Relaxed surfaces of WCu2Se4 (I-42m)

Miller indices refer to the conventional cell with roughly a = 5.5 Å, c = 10.9 Å. A slab's termination, or an adsorbate's site, needn't be the most stable one. Unless it was free, the lattice is the bulk crystal's, which may come from another functional.

A (001) slab (6 Cu, 12 Se and 3 W atoms), relaxed in r2SCAN+rVV10:
21
Lattice="5.5169 0 0 0 5.5169 0 0 0 28.357" pbc="T T F"
Se 4.17 1.347 7.365
Se 1.347 4.17 7.365
W 0 0 8.761
Cu 2.758 0 8.774
Cu 0 2.758 8.774
Se 1.338 1.338 10.181
Se 4.179 4.179 10.181
Se 4.101 1.416 12.769
Se 1.416 4.101 12.769
Cu 2.758 0 14.178
Cu 0 2.758 14.178
W 2.758 2.758 14.178
Se 1.416 1.416 15.588
Se 4.101 4.101 15.588
Se 4.179 1.338 18.176
Se 1.338 4.179 18.176
W 0 0 19.596
Cu 2.758 0 19.583
Cu 0 2.758 19.583
Se 1.347 1.347 20.992
Se 4.17 4.17 20.992
